Relaxed point defects in SbKAc2Te2 (P-3m1)

Each is one defect in a periodic cell, named by the atoms that it adds and removes. Nearby atoms may have rearranged, and its site needn't be the most stable one. Unless it was free, the lattice is the bulk crystal's, which may come from another functional.

One Te vacancy (Ac16K8Sb8Te15, charge +2), loosely relaxed in r2SCAN+rVV10:
47
Lattice="-4.8061 -8.3245 0 -9.6123 0 0 0 0 -24.043" pbc="T T T"
Sb -9.643 -8.294 -23.959
Sb -12.005 -4.185 -23.97
Sb -9.612 -0.003 -24.005
Ac -9.477 -5.466 -22.179
Ac -4.909 -5.504 -22.191
Ac -7.222 -1.511 -22.19
Ac -2.414 -1.387 -22.032
Te -4.866 -2.813 -20.275
Te -7.203 -6.913 -20.227
Te -9.597 -2.77 -20.218
K -7.211 -4.163 -17.944
K -2.406 -4.041 -17.859
K -4.701 -0.065 -17.862
K -0.105 -0.059 -17.853
Te -9.61 -5.552 -15.852
Te -4.791 -5.554 -15.859
Te -7.203 -1.379 -15.855
Te -2.402 -1.388 -15.763
Ac -12.011 -6.937 -13.959
Ac -7.204 -6.924 -13.937
Ac -9.6 -2.781 -13.936
Ac -4.82 -2.788 -13.938
Sb -14.41 -8.322 -12.02
Sb -12.015 -4.169 -12.021
Sb -7.21 -4.165 -12.007
Sb -4.805 -0.004 -12.024
Ac -9.622 -5.557 -10.055
Ac -4.807 -5.555 -10.055
Ac -7.213 -1.387 -10.055
Ac -2.405 -1.392 -10.063
Te -12.021 -6.94 -8.214
Te -7.213 -6.942 -8.214
Te -9.617 -2.779 -8.212
Te -4.81 -2.778 -8.215
K -14.399 -8.312 -6.098
K -9.631 -8.318 -6.104
K -12.02 -4.183 -6.102
K -7.21 -4.163 -6.085
Te -2.398 -1.387 -3.858
Te -9.62 -5.557 -3.804
Te -4.814 -5.532 -3.774
Te -7.194 -1.39 -3.781
Ac -7.207 -6.969 -2.067
Ac -9.629 -2.76 -2.073
Ac -4.752 -2.741 -2.052
Ac -12.011 -6.93 -1.986
Sb -7.205 -4.162 -0.055

One Te vacancy (Ac16K8Sb8Te15, charge -2), loosely relaxed in r2SCAN+rVV10:
47
Lattice="-4.8061 -8.3245 0 -9.6123 0 0 0 0 -24.043" pbc="T T T"
Sb -4.824 -8.322 -24.022
Sb -7.2 -4.144 -24.006
Sb -4.785 -0.022 -24.04
Ac -9.588 -5.551 -22.125
Ac -4.766 -5.569 -22.107
Ac -7.217 -1.355 -22.125
Ac -2.4 -1.408 -22.12
Te -4.845 -2.776 -20.252
Te -7.241 -6.94 -20.222
Te -9.631 -2.793 -20.207
K -7.211 -4.159 -18.039
K -2.413 -4.126 -18.028
K -4.77 -0.031 -18.007
K -0.03 -0.024 -18.023
Te -9.61 -5.555 -15.85
Te -4.785 -5.558 -15.851
Te -7.199 -1.378 -15.848
Te -2.39 -1.391 -15.84
Ac -12.018 -6.937 -13.961
Ac -7.222 -6.93 -13.963
Ac -9.614 -2.781 -13.964
Ac -4.815 -2.773 -13.961
Sb -7.209 -4.164 -12.024
Sb -2.408 -4.164 -12.029
Sb -4.805 -0.007 -12.03
Sb -0.001 -0.002 -12.025
Ac -9.612 -5.56 -10.081
Ac -4.798 -5.556 -10.068
Ac -7.203 -1.389 -10.069
Ac -2.404 -1.397 -10.076
Te -12.023 -6.936 -8.222
Te -7.226 -6.94 -8.22
Te -9.626 -2.783 -8.222
Te -4.82 -2.776 -8.213
K -14.404 -8.319 -6.009
K -9.62 -8.316 -5.995
K -12.014 -4.167 -5.995
K -7.214 -4.162 -5.982
Te -4.782 -5.562 -3.818
Te -9.61 -5.545 -3.776
Te -7.201 -1.364 -3.815
Te -2.378 -1.369 -3.843
Ac -7.212 -6.934 -1.956
Ac -4.792 -2.77 -1.963
Ac -12.028 -6.933 -1.899
Ac -9.619 -2.766 -1.95
Sb -2.415 -4.147 -0.014

One Te vacancy (Ac16K8Sb8Te15, charge +1, atomic moments summing to 0.2 μB), loosely relaxed in r2SCAN+rVV10:
47
Lattice="-4.8061 -8.3245 0 -9.6123 0 0 0 0 -24.043" pbc="T T T"
Sb -9.622 -8.318 -24.021
Sb -7.212 -4.163 -24.011
Sb -2.406 -4.163 -24.026
Sb -0.008 -0.004 -24.036
Ac -4.804 -5.552 -22.103
Ac -9.582 -5.532 -22.135
Ac -7.211 -1.395 -22.111
Ac -2.409 -1.388 -22.072
Te -4.835 -2.79 -20.256
Te -7.219 -6.927 -20.237
Te -9.618 -2.786 -20.235
K -7.217 -4.164 -17.981
K -2.412 -4.094 -17.955
K -4.749 -0.044 -17.953
K -0.054 -0.026 -17.962
Te -9.615 -5.552 -15.832
Te -4.792 -5.552 -15.842
Te -7.202 -1.376 -15.84
Te -2.394 -1.385 -15.805
Ac -12.011 -6.937 -13.968
Ac -7.203 -6.929 -13.961
Ac -9.6 -2.777 -13.96
Ac -4.809 -2.78 -13.962
Sb -14.412 -8.324 -12.019
Sb -12.013 -4.166 -12.021
Sb -7.208 -4.165 -12.015
Sb -4.804 -0.003 -12.023
Ac -9.618 -5.556 -10.053
Ac -4.81 -5.553 -10.052
Ac -7.212 -1.39 -10.053
Ac -2.406 -1.391 -10.056
Te -12.021 -6.941 -8.226
Te -7.214 -6.941 -8.222
Te -9.616 -2.779 -8.222
Te -4.811 -2.779 -8.222
K -14.407 -8.313 -6.056
K -9.624 -8.323 -6.064
K -12.018 -4.175 -6.064
K -7.212 -4.163 -6.05
Te -9.616 -5.554 -3.796
Te -4.805 -5.543 -3.792
Te -7.202 -1.385 -3.789
Te -2.4 -1.386 -3.824
Ac -12.016 -6.933 -1.981
Ac -7.201 -6.944 -2.013
Ac -9.612 -2.769 -2.013
Ac -4.786 -2.763 -2.009

One Sb vacancy (Ac16K8Sb7Te16, charge +3), loosely relaxed in r2SCAN+rVV10:
47
Lattice="-4.8061 -8.3245 0 -9.6123 0 0 0 0 -24.043" pbc="T T T"
Ac -9.609 -5.546 -22.058
Ac -4.805 -5.421 -21.969
Ac -7.116 -1.441 -21.974
Ac -2.558 -1.478 -21.945
Te -12.058 -6.957 -20.306
Te -7.156 -6.976 -20.335
Te -9.623 -2.714 -20.321
Te -4.842 -2.782 -20.101
K -4.803 -8.32 -17.957
K -9.611 -8.274 -17.912
K -11.976 -4.181 -17.915
K -7.265 -4.191 -17.907
Te -9.611 -5.547 -15.81
Te -4.803 -5.543 -15.832
Te -7.204 -1.385 -15.834
Te -2.396 -1.382 -15.833
Ac -12.015 -6.935 -13.976
Ac -7.197 -6.933 -13.975
Ac -9.604 -2.763 -13.976
Ac -4.798 -2.767 -13.983
Sb -9.612 -8.319 -12.023
Sb -4.805 -8.32 -12.023
Sb -7.208 -4.158 -12.021
Sb -2.404 -4.158 -12.022
Ac -4.814 -5.556 -10.068
Ac -9.62 -5.55 -10.061
Ac -7.221 -1.384 -10.07
Ac -2.403 -1.381 -10.069
Te -12.021 -6.938 -8.214
Te -7.214 -6.933 -8.213
Te -9.615 -2.774 -8.213
Te -4.808 -2.772 -8.238
K -4.808 -8.322 -6.095
K -7.151 -4.129 -6.143
K -2.444 -4.14 -6.138
K -4.806 -0.047 -6.139
Te -9.575 -5.54 -3.956
Te -4.795 -5.609 -3.731
Te -2.358 -1.36 -3.75
Te -7.256 -1.344 -3.723
Ac -7.297 -6.878 -2.084
Ac -11.863 -6.841 -2.112
Ac -9.611 -2.897 -2.091
Ac -4.803 -2.777 -2.002
Sb -9.61 -8.322 -0.012
Sb -12.011 -4.159 -0.006
Sb -7.208 -4.158 -0.01

One Sb vacancy (Ac16K8Sb7Te16, charge +1), relaxed in r2SCAN+rVV10:
47
Lattice="-4.8061 -8.3245 0 -9.6123 0 0 0 0 -24.043" pbc="T T T"
Ac -9.623 -5.549 -22.076
Ac -4.817 -5.543 -22.07
Ac -7.212 -1.394 -22.073
Ac -2.419 -1.393 -22.064
Te -12.044 -6.953 -20.272
Te -7.193 -6.942 -20.274
Te -4.789 -2.767 -20.305
Te -9.608 -2.75 -20.274
K -9.612 -8.308 -17.988
K -4.811 -8.32 -17.98
K -12 -4.166 -17.987
K -7.213 -4.16 -17.983
Te -9.604 -5.544 -15.83
Te -4.798 -5.541 -15.831
Te -7.2 -1.38 -15.831
Te -2.398 -1.382 -15.831
Ac -12.01 -6.93 -13.978
Ac -7.205 -6.931 -13.979
Ac -9.608 -2.771 -13.98
Ac -4.8 -2.769 -13.978
Sb -9.612 -8.322 -12.023
Sb -4.806 -8.321 -12.021
Sb -7.208 -4.158 -12.024
Sb -2.402 -4.158 -12.02
Ac -9.615 -5.55 -10.068
Ac -4.812 -5.547 -10.067
Ac -7.212 -1.389 -10.066
Ac -2.409 -1.387 -10.066
Te -12.019 -6.936 -8.217
Te -7.216 -6.938 -8.217
Te -9.62 -2.779 -8.219
Te -4.814 -2.776 -8.217
K -7.206 -4.159 -6.069
K -2.417 -4.152 -6.065
K -9.607 0 -6.074
K -4.804 -0.013 -6.066
Te -9.626 -5.551 -3.753
Te -4.81 -5.569 -3.779
Te -7.227 -1.378 -3.782
Te -2.371 -1.367 -3.783
Ac -11.994 -6.928 -1.993
Ac -7.207 -6.926 -1.982
Ac -9.598 -2.777 -1.987
Ac -4.793 -2.765 -1.982
Sb -9.611 -8.321 -0.004
Sb -7.207 -4.158 -0.008
Sb -2.402 -4.158 -0.009

One Sb vacancy (Ac16K8Sb7Te16, charge +2, atomic moments summing to 0.2 μB), loosely relaxed in r2SCAN+rVV10:
47
Lattice="-4.8061 -8.3245 0 -9.6123 0 0 0 0 -24.043" pbc="T T T"
Ac -9.613 -5.549 -22.055
Ac -4.813 -5.475 -22.002
Ac -7.162 -1.418 -22.01
Ac -2.51 -1.445 -21.976
Te -12.054 -6.955 -20.287
Te -7.173 -6.963 -20.304
Te -9.62 -2.729 -20.299
Te -4.835 -2.781 -20.174
K -9.613 -8.286 -17.905
K -4.804 -8.321 -17.939
K -11.986 -4.176 -17.905
K -7.246 -4.18 -17.902
Te -9.609 -5.545 -15.82
Te -4.801 -5.543 -15.835
Te -7.203 -1.382 -15.836
Te -2.396 -1.381 -15.836
Ac -12.018 -6.935 -13.963
Ac -7.202 -6.934 -13.964
Ac -9.609 -2.766 -13.964
Ac -4.802 -2.77 -13.969
Sb -9.611 -8.32 -12.023
Sb -4.806 -8.321 -12.023
Sb -7.208 -4.159 -12.023
Sb -2.402 -4.158 -12.022
Ac -4.808 -5.553 -10.083
Ac -9.615 -5.548 -10.077
Ac -7.215 -1.384 -10.083
Ac -2.4 -1.382 -10.083
Te -12.02 -6.938 -8.213
Te -7.215 -6.935 -8.212
Te -9.616 -2.775 -8.213
Te -4.809 -2.773 -8.228
K -4.807 -8.322 -6.115
K -7.171 -4.139 -6.15
K -2.432 -4.143 -6.147
K -4.805 -0.035 -6.147
Te -9.581 -5.539 -3.88
Te -4.796 -5.591 -3.756
Te -7.244 -1.359 -3.753
Te -2.362 -1.365 -3.768
Ac -11.908 -6.876 -2.079
Ac -9.603 -2.844 -2.053
Ac -7.254 -6.901 -2.045
Ac -4.803 -2.77 -2.001
Sb -9.611 -8.321 -0.007
Sb -7.207 -4.158 -0.007
Sb -2.402 -4.159 -0.007

One Ac vacancy (Ac15K8Sb8Te16, charge -3), relaxed in r2SCAN+rVV10:
47
Lattice="-4.8061 -8.3245 0 -9.6123 0 0 0 0 -24.043" pbc="T T T"
Ac -7.213 -1.391 -22.06
Ac -9.608 -5.568 -22.045
Ac -2.423 -1.373 -22.041
Te -11.95 -6.976 -20.245
Te -7.251 -6.962 -20.237
Te -9.612 -2.774 -20.179
Te -4.806 -2.709 -20.244
K -4.794 -8.221 -18.256
K -7.112 -4.209 -18.257
K -2.48 -4.211 -18.256
K -9.596 -8.321 -18.178
Te -9.599 -5.536 -15.798
Te -4.793 -5.545 -15.786
Te -7.201 -1.386 -15.799
Te -2.383 -1.388 -15.798
Ac -11.999 -6.933 -14.01
Ac -7.205 -6.934 -14.011
Ac -9.601 -2.768 -14.012
Ac -4.795 -2.762 -14.009
Sb -14.414 -8.322 -12.022
Sb -9.609 -8.323 -12.018
Sb -12.011 -4.16 -12.02
Sb -7.205 -4.162 -12.022
Ac -9.613 -5.55 -10.059
Ac -4.808 -5.553 -10.065
Ac -7.212 -1.392 -10.06
Ac -2.402 -1.39 -10.059
Te -12.024 -6.937 -8.252
Te -4.812 -2.781 -8.252
Te -7.215 -6.938 -8.247
Te -9.618 -2.775 -8.245
K -9.609 -8.32 -5.914
K -7.217 -4.156 -5.877
K -2.402 -4.158 -5.884
K -9.609 -0.006 -5.88
Te -9.611 -5.592 -3.845
Te -4.796 -5.545 -3.827
Te -7.157 -1.359 -3.847
Te -2.436 -1.361 -3.846
Ac -9.61 -2.772 -1.937
Ac -12.067 -6.919 -1.824
Ac -7.185 -6.919 -1.849
Ac -4.818 -2.823 -1.829
Sb -11.956 -4.129 -0.045
Sb -7.254 -4.137 -0.044
Sb -9.616 -0.056 -0.043
Sb -4.804 0.001 -0.007

One Ac vacancy (Ac15K8Sb8Te16, charge -1, atomic moments summing to 0.9 μB), relaxed in r2SCAN+rVV10:
47
Lattice="-4.8061 -8.3245 0 -9.6123 0 0 0 0 -24.043" pbc="T T T"
Sb -11.964 -4.128 -24.036
Ac -9.58 -5.583 -21.982
Ac -7.194 -1.393 -22.013
Ac -2.435 -1.345 -21.97
Te -12.01 -6.935 -20.322
Te -4.8 -2.789 -20.311
Te -7.223 -6.945 -20.212
Te -9.609 -2.772 -20.194
K -2.458 -4.2 -18.161
K -4.788 -8.257 -18.146
K -7.141 -4.185 -18.143
K -4.821 -0.02 -18.134
Te -9.605 -5.545 -15.839
Te -4.795 -5.547 -15.805
Te -7.208 -1.391 -15.824
Te -2.391 -1.391 -15.838
Ac -11.999 -6.936 -14.013
Ac -7.206 -6.94 -14.02
Ac -9.609 -2.777 -14.02
Ac -4.793 -2.768 -14.013
Sb -9.607 -8.324 -12.018
Sb -12.012 -4.162 -12.019
Sb -7.207 -4.164 -12.023
Sb -9.609 -0.002 -12.022
Ac -9.613 -5.546 -10.057
Ac -4.805 -5.549 -10.066
Ac -7.211 -1.39 -10.058
Ac -2.4 -1.391 -10.057
Te -12.021 -6.937 -8.224
Te -7.208 -6.936 -8.227
Te -9.613 -2.772 -8.212
Te -4.81 -2.779 -8.224
K -9.599 -8.315 -5.982
K -4.811 -8.304 -5.968
K -7.191 -4.172 -5.964
K -2.41 -4.16 -5.964
Te -9.614 -5.56 -3.809
Te -4.788 -5.539 -3.78
Te -7.19 -1.367 -3.83
Te -2.413 -1.376 -3.807
Ac -9.589 -2.764 -2.016
Ac -12.024 -6.945 -1.896
Ac -7.205 -6.925 -1.893
Ac -4.826 -2.774 -1.893
Sb -9.608 -8.317 -0.006
Sb -7.258 -4.146 -0.047
Sb -9.625 -0.045 -0.025

One Ac vacancy (Ac15K8Sb8Te16, charge -2, atomic moments summing to 0.5 μB), relaxed in r2SCAN+rVV10:
47
Lattice="-4.8061 -8.3245 0 -9.6123 0 0 0 0 -24.043" pbc="T T T"
Sb -11.97 -4.137 -24.012
Ac -9.557 -5.59 -21.994
Ac -7.207 -1.393 -22.044
Ac -2.419 -1.324 -21.99
Te -11.954 -6.965 -20.277
Te -4.798 -2.732 -20.281
Te -7.21 -6.943 -20.21
Te -9.609 -2.774 -20.178
K -4.773 -8.225 -18.21
K -7.106 -4.193 -18.209
K -2.478 -4.212 -18.223
K -4.786 -0.001 -18.17
Te -9.6 -5.537 -15.829
Te -4.791 -5.544 -15.812
Te -7.198 -1.385 -15.826
Te -2.383 -1.389 -15.83
Ac -11.995 -6.934 -14.024
Ac -7.203 -6.937 -14.028
Ac -9.599 -2.77 -14.03
Ac -4.791 -2.763 -14.024
Sb -14.415 -8.322 -12.02
Sb -9.607 -8.322 -12.014
Sb -12.01 -4.16 -12.019
Sb -7.205 -4.161 -12.021
Ac -4.807 -5.549 -10.054
Ac -9.615 -5.547 -10.047
Ac -7.214 -1.389 -10.046
Ac -2.403 -1.39 -10.047
Te -12.024 -6.936 -8.215
Te -7.212 -6.936 -8.219
Te -9.618 -2.776 -8.208
Te -4.812 -2.779 -8.217
K -9.611 -8.322 -5.958
K -4.822 -8.316 -5.921
K -7.209 -4.177 -5.922
K -2.415 -4.161 -5.929
Te -7.18 -1.37 -3.858
Te -9.629 -5.589 -3.838
Te -4.792 -5.543 -3.802
Te -2.449 -1.373 -3.833
Ac -9.599 -2.763 -1.993
Ac -12.052 -6.963 -1.864
Ac -7.203 -6.921 -1.863
Ac -4.855 -2.796 -1.858
Sb -7.276 -4.138 -0.06
Sb -9.627 -0.053 -0.044
Sb -4.808 -0.003 -0.012

One interstitial Te atom (Ac16K8Sb8Te17, charge -2), loosely relaxed in r2SCAN+rVV10:
49
Lattice="-4.8061 -8.3245 0 -9.6123 0 0 0 0 -24.043" pbc="T T T"
Ac -4.835 -5.566 -22.335
Ac -7.254 -1.397 -22.325
Ac -2.417 -1.398 -22.281
Ac -9.627 -5.566 -21.882
Te -12.269 -7.071 -20.568
Te -6.985 -7.071 -20.501
Te -4.85 -2.803 -20.484
Te -9.625 -2.521 -20.478
Te -9.778 -5.731 -18.565
K -14.363 -8.284 -18.07
K -7.055 -4.056 -18.073
K -2.702 -3.913 -18.043
K -4.729 -0.485 -18.017
Te -4.787 -5.532 -15.72
Te -7.186 -1.382 -15.716
Te -2.32 -1.344 -15.677
Te -9.568 -5.5 -15.333
Ac -12.003 -6.929 -13.866
Ac -4.767 -2.755 -13.873
Ac -7.158 -6.907 -13.821
Ac -9.562 -2.728 -13.808
Sb -14.397 -8.298 -11.853
Sb -7.141 -4.12 -11.889
Sb -2.411 -4.134 -11.89
Sb -4.788 -0.015 -11.898
Ac -9.592 -5.534 -10.024
Ac -4.78 -5.531 -9.961
Ac -7.187 -1.369 -9.96
Ac -2.393 -1.38 -9.975
Te -11.986 -6.915 -8.16
Te -7.217 -6.92 -8.158
Te -9.606 -2.78 -8.155
Te -4.803 -2.765 -8.123
K -9.609 -8.319 -6.011
K -4.802 -8.315 -6.006
K -7.206 -4.159 -6.01
K -2.405 -4.155 -6.009
Te -9.612 -5.549 -3.943
Te -4.805 -5.537 -3.907
Te -7.192 -1.393 -3.916
Te -2.418 -1.391 -3.92
Ac -12.013 -6.936 -2.059
Ac -7.236 -6.941 -2.067
Ac -9.628 -2.786 -2.075
Ac -4.821 -2.779 -2.034
Sb -0.027 -0.015 -0.263
Sb -11.972 -4.191 -0.156
Sb -7.261 -4.184 -0.157
Sb -9.619 -8.284 -0.143

One interstitial Sb atom (Ac16K8Sb9Te16, charge +1), loosely relaxed in r2SCAN+rVV10:
49
Lattice="-4.8061 -8.3245 0 -9.6123 0 0 0 0 -24.043" pbc="T T T"
Sb -12.311 -6.654 -24.036
Sb -7.197 -4.154 -23.984
Sb -0.273 -0.256 -23.965
Sb -2.269 -3.728 -23.934
Ac -7.329 -1.316 -21.985
Ac -4.858 -5.496 -21.882
Ac -9.698 -5.407 -21.917
Ac -2.529 -1.263 -21.737
Te -7.294 -6.79 -20.088
Te -9.683 -2.675 -20.097
Te -4.947 -2.727 -20.115
Te -12.038 -6.905 -20.047
K -9.645 -8.296 -17.888
K -4.827 -8.273 -17.895
K -7.265 -4.102 -17.883
K -2.444 -4.137 -17.908
Te -9.61 -5.539 -15.802
Te -4.816 -5.534 -15.803
Te -7.212 -1.381 -15.799
Te -2.402 -1.384 -15.797
Ac -12.009 -6.938 -13.989
Ac -7.206 -6.933 -13.973
Ac -9.6 -2.778 -13.975
Ac -4.812 -2.777 -13.974
Sb -12.007 -4.186 -12.042
Sb -7.207 -4.175 -12.011
Sb -9.591 -0.005 -12.04
Sb -4.807 -0.011 -12.034
Ac -9.619 -5.583 -10.09
Ac -4.782 -5.575 -10.099
Ac -7.2 -1.392 -10.087
Ac -2.378 -1.415 -10.143
Te -7.192 -6.996 -8.306
Te -9.604 -2.803 -8.278
Te -4.767 -2.787 -8.296
Te -12.014 -6.959 -8.162
K -7.103 -4.262 -6.313
K -4.67 -0.086 -6.192
K -2.38 -4.067 -6.137
K -0.077 -0.099 -6.149
Te -9.331 -5.445 -4.057
Te -7.12 -1.733 -4.089
Te -4.836 -5.564 -3.924
Te -2.421 -1.382 -3.774
Ac -11.788 -7.097 -3.004
Ac -4.795 -2.866 -1.992
Ac -9.556 -2.777 -2.015
Ac -7.163 -6.916 -1.95
Sb -9.794 -8.196 -0.099

One interstitial Sb atom (Ac16K8Sb9Te16, charge +3), loosely relaxed in r2SCAN+rVV10:
49
Lattice="-4.8061 -8.3245 0 -9.6123 0 0 0 0 -24.043" pbc="T T T"
Sb -14.407 -8.318 -23.999
Ac -9.577 -5.534 -22.48
Ac -4.785 -5.498 -22.192
Ac -7.151 -1.4 -22.196
Ac -2.429 -1.406 -22.186
Te -4.803 -2.773 -20.327
Te -7.263 -6.894 -20.194
Te -9.595 -2.819 -20.185
Te -12.056 -6.965 -20.127
Sb -9.664 -5.567 -19.012
K -6.877 -3.969 -17.851
K -9.61 0 -17.865
K -2.762 -3.953 -17.837
K -4.806 -0.408 -17.838
Te -9.602 -5.548 -15.962
Te -4.804 -5.564 -15.736
Te -7.218 -1.38 -15.735
Te -2.373 -1.371 -15.741
Ac -12.05 -6.959 -13.879
Ac -7.172 -6.958 -13.877
Ac -4.807 -2.773 -13.859
Ac -9.61 -2.733 -13.877
Sb -14.408 -8.322 -12.001
Sb -9.609 -8.296 -12.013
Sb -11.99 -4.175 -12.015
Sb -7.232 -4.178 -12.013
Ac -9.619 -5.552 -10.012
Ac -4.812 -5.546 -10.017
Ac -7.208 -1.394 -10.017
Ac -2.412 -1.392 -10.02
Te -12.027 -6.945 -8.216
Te -7.2 -6.944 -8.221
Te -9.614 -2.763 -8.221
Te -4.802 -2.775 -8.224
K -9.606 -8.306 -6.081
K -11.996 -4.168 -6.079
K -7.221 -4.17 -6.083
K -0.003 -0.002 -6.094
Te -4.806 -5.564 -3.854
Te -7.217 -1.382 -3.859
Te -9.602 -5.545 -3.798
Te -2.384 -1.376 -3.837
Ac -12.024 -6.946 -2.091
Ac -7.172 -6.942 -2.071
Ac -4.793 -2.772 -2.139
Ac -9.594 -2.744 -2.075
Sb -7.166 -4.136 -0.058
Sb -2.445 -4.138 -0.067
Sb -4.808 -0.046 -0.067

One interstitial Sb atom (Ac16K8Sb9Te16, charge -1), loosely relaxed in r2SCAN+rVV10:
49
Lattice="-4.8061 -8.3245 0 -9.6123 0 0 0 0 -24.043" pbc="T T T"
Sb -7.268 -4.13 -23.954
Sb -0.28 -0.45 -24.035
Ac -9.86 -5.563 -22.183
Ac -7.316 -1.145 -22.198
Ac -2.539 -1.301 -21.898
Ac -5.167 -5.377 -21.635
Te -9.629 -2.757 -20.246
Te -5.007 -2.554 -20.059
Te -12.168 -6.854 -20.043
Te -7.519 -6.89 -20.036
K -2.414 -4.063 -18.053
K -7.336 -4.081 -18.007
K -0.086 -0.034 -18.041
K -9.781 -8.242 -17.935
Te -9.628 -5.514 -15.785
Te -4.816 -5.532 -15.836
Te -7.244 -1.384 -15.778
Te -2.429 -1.367 -15.795
Ac -12.025 -6.926 -14.003
Ac -7.202 -6.919 -14.002
Ac -9.628 -2.762 -13.97
Ac -4.814 -2.781 -13.998
Sb -14.401 -8.316 -12.035
Sb -12.013 -4.181 -12.036
Sb -7.201 -4.166 -12.025
Sb -4.794 -0.004 -12.049
Ac -9.599 -5.576 -10.074
Ac -4.778 -5.567 -10.072
Ac -7.183 -1.391 -10.073
Ac -2.369 -1.411 -10.107
Te -7.172 -6.984 -8.294
Te -9.571 -2.805 -8.278
Te -4.751 -2.785 -8.293
Te -11.984 -6.957 -8.228
K -7.011 -4.273 -6.143
K -4.641 -0.079 -6.069
K -11.911 -4.126 -6.021
K -9.575 -0.118 -6.016
Te -4.616 -5.658 -4.018
Te -9.278 -5.58 -4.021
Te -6.954 -1.645 -4.022
Te -2.359 -1.399 -3.813
Ac -11.61 -7.143 -2.454
Ac -9.433 -2.829 -2.153
Ac -6.942 -6.924 -1.882
Ac -4.647 -3.044 -1.853
Sb -4.711 -0.044 -0.115
Sb -13.169 -6.212 -0.028
Sb -11.672 -3.654 -0.014

One interstitial Sb atom (Ac16K8Sb9Te16, charge +2, atomic moments summing to 0.5 μB), loosely relaxed in r2SCAN+rVV10:
49
Lattice="-4.8061 -8.3245 0 -9.6123 0 0 0 0 -24.043" pbc="T T T"
Sb -14.407 -8.322 -24.038
Ac -9.569 -5.544 -22.562
Ac -4.776 -5.5 -22.188
Ac -7.139 -1.403 -22.197
Ac -2.424 -1.409 -22.187
Te -4.782 -2.774 -20.29
Te -12.137 -7.034 -20.18
Te -7.218 -6.896 -20.23
Te -9.557 -2.73 -20.2
Sb -9.678 -5.554 -19.339
K -6.986 -4.03 -17.802
K -2.648 -4.028 -17.781
K -4.816 -0.271 -17.793
K -0.026 -0.011 -17.833
Te -9.613 -5.548 -15.785
Te -4.807 -5.564 -15.714
Te -7.221 -1.38 -15.714
Te -2.39 -1.378 -15.715
Ac -12.019 -6.938 -13.87
Ac -7.21 -6.937 -13.869
Ac -9.614 -2.773 -13.869
Ac -4.809 -2.775 -13.847
Sb -9.613 -8.317 -11.963
Sb -12.01 -4.166 -11.962
Sb -7.219 -4.168 -11.966
Sb 0 0.001 -11.97
Ac -9.619 -5.552 -10
Ac -4.813 -5.551 -9.999
Ac -7.215 -1.39 -9.999
Ac -2.411 -1.39 -10.002
Te -12.022 -6.94 -8.193
Te -7.213 -6.941 -8.194
Te -9.619 -2.773 -8.193
Te -4.81 -2.776 -8.189
K -9.607 -8.306 -6.076
K -4.806 -8.323 -6.096
K -11.997 -4.168 -6.076
K -7.222 -4.17 -6.079
Te -4.797 -5.561 -3.887
Te -7.214 -1.378 -3.888
Te -2.371 -1.372 -3.877
Te -9.601 -5.545 -3.799
Ac -4.784 -2.768 -2.169
Ac -12.032 -6.952 -2.103
Ac -7.157 -6.947 -2.093
Ac -9.59 -2.733 -2.094
Sb -7.136 -4.128 -0.111
Sb -2.45 -4.128 -0.104
Sb -4.793 -0.064 -0.112

One interstitial K atom (Ac16K9Sb8Te16, charge +1), relaxed in r2SCAN+rVV10:
49
Lattice="-4.8061 -8.3245 0 -9.6123 0 0 0 0 -24.043" pbc="T T T"
Ac -9.603 -5.553 -22.339
Ac -4.802 -5.554 -22.204
Ac -7.207 -1.392 -22.203
Ac -2.398 -1.39 -22.206
Te -4.806 -2.779 -20.367
Te -12.051 -6.963 -20.337
Te -7.18 -6.957 -20.34
Te -9.614 -2.748 -20.335
K -9.624 -5.567 -18.715
K -4.805 -8.322 -18.033
K -6.905 -3.987 -17.949
K -2.702 -3.976 -17.938
K -4.796 -0.369 -17.949
Te -4.801 -5.558 -15.757
Te -7.215 -1.374 -15.76
Te -2.38 -1.369 -15.752
Te -9.609 -5.538 -15.588
Ac -12.043 -6.95 -13.866
Ac -7.184 -6.942 -13.861
Ac -4.805 -2.77 -13.874
Ac -9.607 -2.738 -13.861
Sb -9.614 -8.323 -11.962
Sb -7.203 -4.153 -11.961
Sb -2.405 -4.158 -11.964
Sb -4.807 -8.32 -11.929
Ac -9.616 -5.546 -10.005
Ac -4.814 -5.536 -9.989
Ac -7.21 -1.391 -9.988
Ac -2.419 -1.392 -9.989
Te -12.017 -6.932 -8.191
Te -7.217 -6.935 -8.192
Te -9.62 -2.777 -8.191
Te -4.814 -2.772 -8.174
K -4.805 -8.323 -6.053
K -9.61 -8.314 -6.041
K -12.009 -4.162 -6.04
K -7.218 -4.167 -6.042
Te -4.801 -5.554 -3.881
Te -9.608 -5.55 -3.859
Te -7.206 -1.387 -3.884
Te -2.39 -1.382 -3.878
Ac -12.018 -6.946 -2.082
Ac -7.189 -6.941 -2.078
Ac -9.6 -2.762 -2.08
Ac -4.794 -2.774 -2.096
Sb -7.192 -4.157 -0.106
Sb -2.412 -4.16 -0.108
Sb -9.609 -0.003 -0.083
Sb -4.806 -0.019 -0.108
